Relaxed structures: Pbam Pb3O4(110) on P63/mmc MoTe2(0001)

1 cell of Pb3O4(110) on 4 of MoTe2(0001), with [001] along [11-20]; the film is strained by +3.1% and +2.4% in the plane and −1.7% along its normal. The learned potential PET-MAD placed the film on the substrate, for up to three pairs of terminations. DFT then relaxed up to 6 Å on each side of the interface, with the rest of the substrate held and the rest of the film rigid, and the same atoms of each slab alone.

The interface (16 Mo, 32 O, 24 Pb and 32 Te atoms), relaxed in r2SCAN+rVV10:
104
Lattice="3.5458 0 0 0 12.2831 0 0 0 61.44" pbc="T T F"
Te 1.768 1.024 6.681
Te 3.541 4.094 6.681
Te 1.768 7.165 6.681
Te 3.541 10.236 6.681
Mo 3.539 2.048 8.471
Mo 1.766 5.119 8.471
Mo 3.539 8.19 8.471
Mo 1.766 11.26 8.471
Te 1.767 1.024 10.264
Te 3.54 4.094 10.264
Te 1.767 7.165 10.264
Te 3.54 10.236 10.264
Te 0 2.047 13.742
Te 1.773 5.118 13.742
Te 0 8.189 13.742
Te 1.773 11.259 13.742
Mo 1.773 1.024 15.538
Mo 0 4.094 15.538
Mo 1.773 7.165 15.538
Mo 0 10.236 15.538
Te 0 2.047 17.333
Te 1.773 5.118 17.333
Te 0 8.189 17.333
Te 1.773 11.259 17.333
Te 1.773 1.024 20.862
Te 0 4.094 20.862
Te 1.773 7.165 20.862
Te 0 10.236 20.862
Mo 0 2.047 22.657
Mo 1.773 5.118 22.657
Mo 0 8.189 22.657
Mo 1.773 11.259 22.657
Te 1.773 1.024 24.453
Te 0 4.094 24.453
Te 1.773 7.165 24.453
Te 0 10.236 24.453
Te 0.011 2.055 27.936
Te 1.784 5.128 27.93
Te 0.011 8.19 27.937
Te 1.784 11.267 27.929
Mo 1.784 1.027 29.727
Mo 0.011 4.11 29.723
Mo 1.784 7.168 29.733
Mo 0.011 10.242 29.72
Te 0.011 2.063 31.514
Te 1.784 5.116 31.524
Te 0.011 8.2 31.521
Te 1.784 11.258 31.511
O 0.014 5.401 34.576
Pb 1.787 0.788 34.767
Pb 1.787 6.855 34.834
O 1.787 10.68 35.064
O 1.787 2.942 36.019
O 0.014 0.398 36.175
Pb 0.014 4.308 36.379
Pb 0.015 10.476 36.367
O 0.014 8.321 36.66
O 1.787 5.694 36.814
O 1.788 10.346 37.812
Pb 1.787 1.799 38.148
Pb 1.787 8.012 38.186
O 0.014 3.338 38.29
O 0.015 9.423 40.023
Pb 1.793 4.815 40.173
Pb 1.79 10.969 40.216
O 1.787 2.374 40.519
O 1.789 7.031 41.495
O 0.016 4.395 41.668
Pb 0.014 2.248 41.911
Pb 0.015 8.385 41.91
O 0.015 0.099 42.158
O 1.787 9.74 42.326
O 1.788 2.115 43.305
Pb 1.787 5.808 43.612
Pb 1.785 11.969 43.649
O 0.014 7.352 43.801
O 0.015 1.093 45.533
Pb 1.79 2.639 45.726
Pb 1.793 8.768 45.683
O 1.787 6.327 46.029
O 1.789 10.984 47.005
O 0.016 8.347 47.177
Pb 0.015 0.055 47.42
Pb 0.014 6.2 47.421
O 0.015 4.052 47.668
O 1.787 1.409 47.836
O 1.788 6.068 48.814
Pb 1.787 9.761 49.122
Pb 1.785 3.639 49.159
O 0.014 11.304 49.311
O 0.021 5.104 51.046
Pb 1.796 0.445 51.193
Pb 1.796 6.655 51.178
O 1.793 10.363 51.535
O 1.795 2.743 52.552
O 0.018 0.105 52.708
Pb 0.024 4.14 52.961
Pb 0.021 10.223 52.981
O 0.021 8.004 53.192
O 1.796 5.511 53.314
O 1.796 9.996 54.275
Pb 1.801 1.617 54.553
Pb 1.792 7.627 54.6
O 0.025 3.051 54.77

The strained slab of Pbam Pb3O4(110) alone (32 O and 24 Pb atoms), relaxed in r2SCAN+rVV10:
56
Lattice="3.5458 0 0 0 12.2831 0 0 0 33.6" pbc="T T F"
O 0.017 5.399 6.702
Pb 1.788 0.81 6.865
Pb 1.79 6.832 6.929
O 1.788 10.741 7.19
O 1.789 2.95 8.156
O 0.015 0.444 8.272
Pb 0.016 4.316 8.51
Pb 0.015 10.519 8.49
O 0.014 8.364 8.771
O 1.789 5.718 8.922
O 1.787 10.384 9.936
Pb 1.788 1.811 10.273
Pb 1.787 8.039 10.287
O 0.015 3.353 10.422
O 0.011 9.436 12.156
Pb 1.789 4.828 12.306
Pb 1.786 10.982 12.349
O 1.784 2.387 12.652
O 1.785 7.044 13.627
O 0.012 4.408 13.8
Pb 0.01 2.261 14.044
Pb 0.011 8.398 14.043
O 0.011 0.112 14.29
O 1.783 9.753 14.458
O 1.784 2.128 15.437
Pb 1.783 5.821 15.745
Pb 1.781 11.982 15.782
O 0.01 7.365 15.934
O 0.011 1.106 17.666
Pb 1.789 8.781 17.815
Pb 1.786 2.652 17.859
O 1.784 6.34 18.162
O 1.785 10.997 19.137
O 0.012 8.36 19.31
Pb 0.011 0.068 19.553
Pb 0.01 6.213 19.554
O 0.011 4.065 19.8
O 1.783 1.422 19.968
O 1.784 6.081 20.947
Pb 1.781 3.652 21.292
Pb 1.783 9.774 21.255
O 0.01 11.317 21.444
O 0.017 5.117 23.179
Pb 1.792 0.458 23.326
Pb 1.792 6.668 23.311
O 1.789 10.376 23.668
O 1.791 2.756 24.685
O 0.015 0.118 24.84
Pb 0.02 4.153 25.093
Pb 0.017 10.236 25.113
O 0.017 8.017 25.325
O 1.792 5.524 25.446
O 1.792 10.009 26.408
Pb 1.797 1.631 26.686
Pb 1.788 7.64 26.732
O 0.021 3.064 26.902
